Relaxed structures: Pna21 BeSiN2(010) on P63mc AlN(10-10)

2 cells of BeSiN2(010) on 3 of AlN(10-10), with [100] along [0001]; the film is strained by +0.1% and −0.4% in the plane and +0.2% along its normal. The learned potential PET-MAD placed the film on the substrate, for up to three pairs of terminations. DFT then relaxed up to 6 Å on each side of the interface, with the rest of the substrate held and the rest of the film rigid, and the same atoms of each slab alone.

The interface (42 Al, 24 Be, 90 N and 24 Si atoms), relaxed in r2SCAN+rVV10:
180
Lattice="0 4.9718 0 -9.3047 0 0 0 0 48" pbc="T T F"
N -6.205 3.088 6.719
N -3.103 3.088 6.719
N -0.002 3.088 6.719
Al -6.206 4.838 6.915
Al -3.104 4.838 6.915
Al -0.003 4.838 6.915
N -7.756 0.605 7.548
N -4.655 0.605 7.548
N -1.553 0.605 7.548
Al -7.755 2.504 7.485
Al -4.653 2.504 7.485
Al -1.552 2.504 7.485
N -7.755 3.065 9.358
N -4.654 3.065 9.358
N -1.552 3.065 9.358
Al -7.755 4.949 9.394
Al -4.654 4.949 9.394
Al -1.552 4.949 9.394
N -6.205 0.586 10.244
N -3.103 0.586 10.244
N -0.002 0.586 10.244
Al -6.204 2.49 10.24
Al -3.103 2.49 10.24
Al -0.001 2.49 10.24
N -6.203 3.066 12.039
N -3.102 3.066 12.039
N 0 3.066 12.039
Al -6.203 4.963 12.039
Al -3.102 4.963 12.039
Al 0 4.963 12.039
N -7.754 0.58 12.934
N -4.652 0.58 12.934
N -1.551 0.58 12.934
Al -7.754 2.478 12.934
Al -4.652 2.478 12.934
Al -1.551 2.478 12.934
N -7.754 3.066 14.725
N -4.652 3.066 14.725
N -1.551 3.066 14.725
Al -7.754 4.963 14.725
Al -4.652 4.963 14.725
Al -1.551 4.963 14.725
N -6.203 0.58 15.62
N -3.102 0.58 15.62
N 0 0.58 15.62
Al -6.203 2.478 15.62
Al -3.102 2.478 15.62
Al 0 2.478 15.62
N -6.203 3.066 17.411
N -3.102 3.066 17.411
N 0 3.066 17.411
Al -6.203 4.963 17.411
Al -3.102 4.963 17.411
Al 0 4.963 17.411
N -7.754 0.58 18.306
N -4.652 0.58 18.306
N -1.551 0.58 18.306
Al -7.754 2.478 18.306
Al -4.652 2.478 18.306
Al -1.551 2.478 18.306
Al -4.652 0.01 20.078
N -7.817 3.066 20.118
N -4.663 3.081 20.079
N -1.485 3.068 20.1
Al -7.808 4.966 20.124
Al -1.486 4.965 20.119
N -6.244 0.601 20.907
N -3.054 0.606 20.879
Al -6.243 2.484 20.92
Al -3.067 2.483 20.881
Al -0.009 2.473 21.141
N -9.294 0.554 21.209
N -3.062 3.155 22.614
Al -6.163 0.048 22.69
Al -3.117 0.051 22.663
N -6.257 3.137 22.699
N -0.03 3.011 23.059
Al -4.638 2.49 23.224
Al -9.277 4.946 23.159
N -4.628 0.759 23.276
N -1.73 0.594 23.814
Al -7.624 2.443 23.799
Al -1.773 2.484 23.781
N -7.524 0.542 23.905
N -2.572 3.189 25.401
Si -1.929 4.818 25.444
N -7.381 3.129 25.504
Si -6.814 4.77 25.467
N -5.105 4.668 25.659
N -0.266 4.723 25.731
Be -4.222 3.312 25.822
Be -8.932 3.278 25.92
N -2.661 0.668 26.812
Si -4.419 0.65 26.899
N -7.294 0.671 26.923
Be -6.715 2.324 26.89
Be -2.067 2.334 26.9
Si -9.022 0.676 27.028
N -4.934 2.306 26.962
N -0.321 2.298 27.041
N -7.298 3.141 28.408
N -2.648 3.135 28.393
Si -4.396 3.165 28.408
Be -6.692 4.823 28.372
N -4.925 4.816 28.39
Be -2.066 4.817 28.365
N -0.297 4.815 28.446
Si -9.044 3.175 28.456
N -7.273 0.681 29.845
Be -4.385 0.664 29.827
N -2.625 0.678 29.835
Si -6.717 2.321 29.828
N -4.972 2.345 29.818
Si -2.072 2.32 29.826
N -0.325 2.343 29.845
Be -9.039 0.669 29.859
N -7.274 3.167 31.248
N -2.622 3.167 31.248
Be -9.043 3.155 31.265
Be -4.391 3.155 31.265
Si -6.719 4.809 31.265
N -4.975 4.838 31.284
Si -2.066 4.809 31.265
N -0.323 4.838 31.284
Si -9.045 0.681 32.704
N -7.302 0.652 32.686
Si -4.393 0.681 32.704
N -2.65 0.652 32.686
Be -6.718 2.335 32.705
N -4.949 2.323 32.721
Be -2.066 2.335 32.705
N -0.296 2.323 32.721
Si -9.046 3.167 34.14
Si -4.393 3.167 34.14
Be -6.718 4.821 34.141
N -4.949 4.809 34.122
Be -2.066 4.821 34.141
N -0.297 4.809 34.122
N -7.302 3.138 34.159
N -2.65 3.138 34.159
Be -9.043 0.669 35.58
N -7.275 0.682 35.597
Be -4.391 0.669 35.58
N -2.622 0.682 35.597
Si -6.718 2.323 35.579
Si -2.066 2.323 35.579
N -4.975 2.351 35.56
N -0.323 2.351 35.56
Be -9.043 3.155 37.015
N -7.274 3.167 36.998
Be -4.391 3.155 37.015
N -2.622 3.167 36.998
Si -6.719 4.809 37.015
N -4.976 4.838 37.028
Si -2.066 4.809 37.015
N -0.323 4.838 37.028
Si -9.046 0.686 38.438
N -7.303 0.653 38.425
Si -4.394 0.686 38.438
N -2.651 0.653 38.425
Be -6.713 2.331 38.403
Be -2.06 2.331 38.403
N -4.946 2.332 38.461
N -0.294 2.332 38.461
N -7.312 3.148 39.92
N -2.659 3.148 39.92
Si -9.054 3.177 39.909
Si -4.402 3.177 39.909
N -4.958 4.811 39.871
N -0.306 4.811 39.871
Be -6.73 4.785 39.966
Be -2.078 4.785 39.966
Be -8.925 0.801 41.112
Be -4.272 0.801 41.112
Si -6.638 2.071 41.066
Si -1.986 2.071 41.066
N -7.364 0.639 41.324
N -2.712 0.639 41.324
N -5.005 2.291 41.253
N -0.352 2.291 41.253

The strained slab of Pna21 BeSiN2(010) alone (24 Be, 48 N and 24 Si atoms), relaxed in r2SCAN+rVV10:
96
Lattice="0 4.9718 0 -9.3047 0 0 0 0 28.8" pbc="T T F"
N -7.356 3.134 6.486
N -2.704 3.134 6.485
N -4.998 4.785 6.557
N -0.346 4.785 6.556
Be -8.921 3.284 6.686
Be -4.269 3.284 6.686
Si -6.633 4.569 6.735
Si -1.981 4.569 6.735
Be -6.722 2.308 7.85
Be -2.07 2.308 7.85
Si -9.051 0.696 7.901
N -7.304 0.672 7.891
Si -4.398 0.697 7.901
N -2.652 0.672 7.891
N -4.956 2.331 7.943
N -0.304 2.331 7.943
N -7.296 3.147 9.39
N -2.644 3.146 9.39
Si -9.041 3.177 9.375
Si -4.389 3.177 9.375
Be -6.707 4.821 9.4
N -4.942 4.825 9.354
Be -2.055 4.821 9.4
N -0.289 4.826 9.354
Be -9.039 0.678 10.803
N -7.274 0.688 10.821
Be -4.386 0.678 10.803
N -2.621 0.688 10.821
Si -6.716 2.33 10.802
Si -2.063 2.33 10.802
N -4.97 2.356 10.79
N -0.318 2.356 10.79
Be -9.039 3.161 12.238
N -7.27 3.173 12.221
Be -4.386 3.161 12.238
N -2.618 3.173 12.221
Si -6.714 4.815 12.238
Si -2.062 4.815 12.238
N -4.971 4.843 12.257
N -0.318 4.843 12.257
Si -9.041 0.687 13.677
N -7.298 0.658 13.659
Si -4.389 0.687 13.677
N -2.646 0.658 13.659
Be -6.714 2.341 13.678
N -4.944 2.329 13.694
Be -2.062 2.341 13.678
N -0.292 2.329 13.694
N -7.298 3.144 15.132
N -2.645 3.144 15.132
Si -9.041 3.173 15.113
Si -4.389 3.173 15.113
Be -6.714 4.827 15.114
N -4.945 4.814 15.095
Be -2.061 4.827 15.114
N -0.293 4.814 15.095
N -4.971 2.357 16.533
N -0.318 2.357 16.533
Be -9.039 0.675 16.552
N -7.27 0.688 16.57
Be -4.386 0.675 16.552
N -2.618 0.688 16.57
Si -6.714 2.329 16.552
Si -2.061 2.329 16.552
Be -9.039 3.161 17.988
N -7.27 3.173 17.971
Be -4.386 3.161 17.988
N -2.618 3.173 17.971
Si -6.714 4.815 17.988
N -4.971 4.844 18.001
Si -2.062 4.815 17.988
N -0.319 4.844 18.001
Si -9.042 0.692 19.411
N -7.299 0.658 19.398
Si -4.389 0.692 19.411
N -2.647 0.658 19.398
Be -6.708 2.337 19.375
N -4.942 2.338 19.434
Be -2.056 2.337 19.375
N -0.29 2.338 19.434
N -4.954 4.817 20.844
N -0.302 4.817 20.844
Si -9.05 3.183 20.882
N -7.307 3.154 20.893
Si -4.398 3.183 20.882
N -2.655 3.154 20.893
Be -6.726 4.791 20.939
Be -2.073 4.791 20.939
Si -6.634 2.077 22.039
Si -1.982 2.077 22.039
Be -8.92 0.807 22.085
Be -4.268 0.807 22.085
N -5 2.297 22.226
N -0.348 2.297 22.226
N -7.36 0.645 22.297
N -2.707 0.645 22.297

The interface (42 Al, 24 Be, 90 N and 24 Si atoms), relaxed in r2SCAN+rVV10:
180
Lattice="0 4.9718 0 -9.3047 0 0 0 0 48" pbc="T T F"
N -6.205 3.088 6.801
N -3.103 3.088 6.801
N -0.002 3.088 6.801
Al -6.206 4.838 6.997
Al -3.104 4.838 6.997
Al -0.003 4.838 6.997
N -7.756 0.605 7.63
N -4.655 0.605 7.63
N -1.553 0.605 7.63
Al -7.755 2.504 7.567
Al -4.653 2.504 7.567
Al -1.552 2.504 7.567
N -7.755 3.065 9.44
N -4.654 3.065 9.44
N -1.552 3.065 9.44
Al -7.755 4.949 9.476
Al -4.654 4.949 9.476
Al -1.552 4.949 9.476
N -6.205 0.586 10.326
N -3.103 0.586 10.326
N -0.002 0.586 10.326
Al -6.204 2.49 10.323
Al -3.103 2.49 10.323
Al -0.001 2.49 10.323
N -6.203 3.066 12.121
N -3.102 3.066 12.121
N 0 3.066 12.121
Al -6.203 4.963 12.121
Al -3.102 4.963 12.121
Al 0 4.963 12.121
N -7.754 0.58 13.016
N -4.652 0.58 13.016
N -1.551 0.58 13.016
Al -7.754 2.478 13.016
Al -4.652 2.478 13.016
Al -1.551 2.478 13.016
N -7.754 3.066 14.807
N -4.652 3.066 14.807
N -1.551 3.066 14.807
Al -7.754 4.963 14.807
Al -4.652 4.963 14.807
Al -1.551 4.963 14.807
N -6.203 0.58 15.702
N -3.102 0.58 15.702
N 0 0.58 15.702
Al -6.203 2.478 15.702
Al -3.102 2.478 15.702
Al 0 2.478 15.702
N -6.203 3.066 17.493
N -3.102 3.066 17.493
N 0 3.066 17.493
Al -6.203 4.963 17.493
Al -3.102 4.963 17.493
Al 0 4.963 17.493
N -7.754 0.58 18.388
N -4.652 0.58 18.388
N -1.551 0.58 18.388
Al -7.754 2.478 18.388
Al -4.652 2.478 18.388
Al -1.551 2.478 18.388
N -4.652 3.069 20.136
Al -4.64 4.951 20.139
N -7.803 3.067 20.188
N -1.503 3.065 20.188
Al -7.801 4.97 20.213
Al -1.51 4.971 20.237
N -6.192 0.59 20.997
Al -6.215 2.473 20.984
Al -3.091 2.468 20.991
N -3.116 0.582 21.052
Al -0.003 2.49 21.207
N -9.291 0.573 21.287
N -6.222 3.076 22.712
N -3.1 3.075 22.701
Al -6.146 4.927 22.719
Al -3.151 4.926 22.82
N -0.001 3.067 23.13
Al -9.265 0.038 23.31
N -4.679 0.519 23.737
Al -4.666 2.457 23.667
N -1.752 0.661 23.832
Al -7.591 2.51 23.788
Al -1.745 2.543 23.802
N -7.47 0.629 23.864
N -4.974 0.113 25.237
Si -6.757 0.044 25.38
Si -1.734 0.041 25.479
N -7.27 3.325 25.514
Be -4.26 3.436 25.537
N -2.374 3.391 25.472
N -0.077 4.966 25.626
Be -8.852 3.533 25.909
Be -4.258 0.965 26.699
N -2.506 0.911 26.786
Be -8.874 0.861 26.937
N -7.117 0.876 26.866
Si -6.559 2.51 26.899
Si -1.927 2.537 26.914
N -0.186 2.51 27.016
N -4.836 2.615 26.953
Be -6.556 0.049 28.328
N -4.808 0.081 28.328
Be -1.927 0.057 28.333
N -7.157 3.338 28.323
N -2.511 3.357 28.327
N -0.161 0.038 28.405
Si -8.902 3.373 28.414
Si -4.258 3.413 28.363
Si -8.898 0.893 29.798
N -7.152 0.864 29.791
Si -4.258 0.905 29.765
N -2.508 0.867 29.787
Be -6.564 2.546 29.785
Be -1.93 2.545 29.789
N -0.16 2.529 29.806
N -4.807 2.551 29.777
Si -6.577 0.053 31.221
N -4.833 0.082 31.202
Si -1.924 0.053 31.221
N -0.181 0.082 31.202
Be -8.902 3.371 31.221
N -7.132 3.383 31.238
Be -4.25 3.371 31.221
N -2.48 3.383 31.238
N -7.133 0.897 32.638
N -2.481 0.897 32.638
Be -8.902 0.885 32.657
Be -4.249 0.885 32.657
Si -6.577 2.539 32.656
Si -1.924 2.539 32.656
N -4.833 2.568 32.675
N -0.181 2.568 32.675
Be -6.574 0.065 34.096
N -4.806 0.053 34.114
Be -1.922 0.065 34.096
N -0.153 0.053 34.114
Si -8.902 3.383 34.096
N -7.158 3.355 34.076
Si -4.249 3.383 34.096
N -2.506 3.355 34.076
Si -8.902 0.897 35.531
N -7.158 0.868 35.55
Si -4.25 0.897 35.531
N -2.506 0.868 35.55
N -4.806 2.539 35.514
N -0.153 2.539 35.514
Be -6.574 2.551 35.531
Be -1.922 2.551 35.531
Si -6.577 0.053 36.971
N -4.833 0.082 36.952
Si -1.924 0.053 36.971
N -0.181 0.082 36.952
Be -8.902 3.371 36.971
N -7.134 3.386 36.982
Be -4.25 3.371 36.971
N -2.482 3.386 36.982
Be -8.894 0.894 38.357
N -7.141 0.895 38.377
Be -4.242 0.894 38.357
N -2.488 0.895 38.377
Si -6.579 2.534 38.385
Si -1.926 2.534 38.385
N -4.831 2.576 38.412
N -0.178 2.576 38.412
N -7.163 3.335 39.828
N -2.511 3.335 39.828
Be -6.579 0.033 39.931
N -4.831 0.033 39.881
Be -1.926 0.033 39.931
N -0.178 0.033 39.881
Si -8.906 3.385 39.859
Si -4.254 3.385 39.859
Si -8.753 1.046 41.042
Si -4.101 1.046 41.042
Be -6.482 2.331 41.051
Be -1.829 2.331 41.051
N -4.879 2.514 41.208
N -0.227 2.514 41.208
N -7.154 0.883 41.273
N -2.502 0.883 41.273

The strained slab of Pna21 BeSiN2(010) alone (24 Be, 48 N and 24 Si atoms), relaxed in r2SCAN+rVV10:
96
Lattice="0 4.9718 0 -9.3047 0 0 0 0 28.8" pbc="T T F"
N -4.803 4.909 6.492
N -0.15 4.909 6.492
N -7.177 3.281 6.555
N -2.524 3.281 6.555
Be -8.786 3.452 6.705
Be -4.134 3.452 6.705
Si -6.404 4.755 6.71
Si -1.752 4.755 6.71
Be -8.879 0.79 7.833
Be -4.227 0.79 7.833
N -7.132 0.786 7.888
N -2.48 0.786 7.888
Si -6.556 2.408 7.905
N -4.81 2.448 7.941
Si -1.904 2.408 7.905
N -0.157 2.448 7.941
N -7.13 3.211 9.362
N -2.478 3.211 9.362
Si -8.88 3.252 9.382
Si -4.228 3.252 9.382
Be -6.545 4.888 9.403
N -4.79 4.893 9.392
Be -1.892 4.888 9.403
N -0.138 4.893 9.392
N -7.135 0.732 10.821
N -2.482 0.732 10.821
Si -8.882 0.761 10.801
Si -4.23 0.761 10.801
Be -6.549 2.412 10.805
N -4.786 2.402 10.793
Be -1.897 2.412 10.805
N -0.134 2.402 10.793
Be -8.877 3.233 12.242
Be -4.225 3.233 12.242
Si -6.552 4.888 12.242
N -4.809 4.917 12.223
Si -1.9 4.888 12.242
N -0.157 4.917 12.223
N -7.108 3.245 12.259
N -2.455 3.245 12.259
Be -8.877 0.747 13.678
Be -4.225 0.747 13.678
N -7.109 0.76 13.659
N -2.456 0.76 13.659
Si -6.552 2.402 13.677
N -4.809 2.431 13.696
Si -1.9 2.402 13.677
N -0.156 2.431 13.696
Si -8.877 3.245 15.117
N -7.134 3.217 15.097
Si -4.225 3.245 15.117
N -2.482 3.217 15.097
Be -6.55 4.899 15.117
N -4.781 4.887 15.135
Be -1.897 4.899 15.117
N -0.129 4.887 15.135
N -4.781 2.402 16.535
N -0.129 2.402 16.535
N -7.134 0.731 16.571
N -2.482 0.731 16.571
Si -8.878 0.76 16.552
Si -4.225 0.76 16.552
Be -6.55 2.413 16.552
Be -1.897 2.413 16.552
Be -8.877 3.233 17.992
N -7.11 3.249 18.003
Be -4.225 3.233 17.992
N -2.457 3.249 18.003
Si -6.552 4.888 17.991
N -4.809 4.917 17.973
Si -1.9 4.888 17.991
N -0.157 4.917 17.973
Be -8.87 0.757 19.378
N -7.116 0.758 19.398
Be -4.218 0.757 19.378
N -2.464 0.758 19.398
Si -6.554 2.396 19.406
N -4.806 2.439 19.433
Si -1.902 2.396 19.406
N -0.154 2.439 19.433
N -7.139 3.198 20.849
N -2.486 3.198 20.849
Si -8.882 3.248 20.88
Si -4.229 3.248 20.88
N -4.806 4.867 20.902
N -0.154 4.867 20.902
Be -6.554 4.867 20.952
Be -1.902 4.867 20.952
Si -8.729 0.909 22.063
Si -4.076 0.909 22.063
Be -6.457 2.194 22.072
Be -1.805 2.194 22.072
N -4.855 2.377 22.229
N -0.203 2.377 22.229
N -7.13 0.746 22.294
N -2.477 0.746 22.294
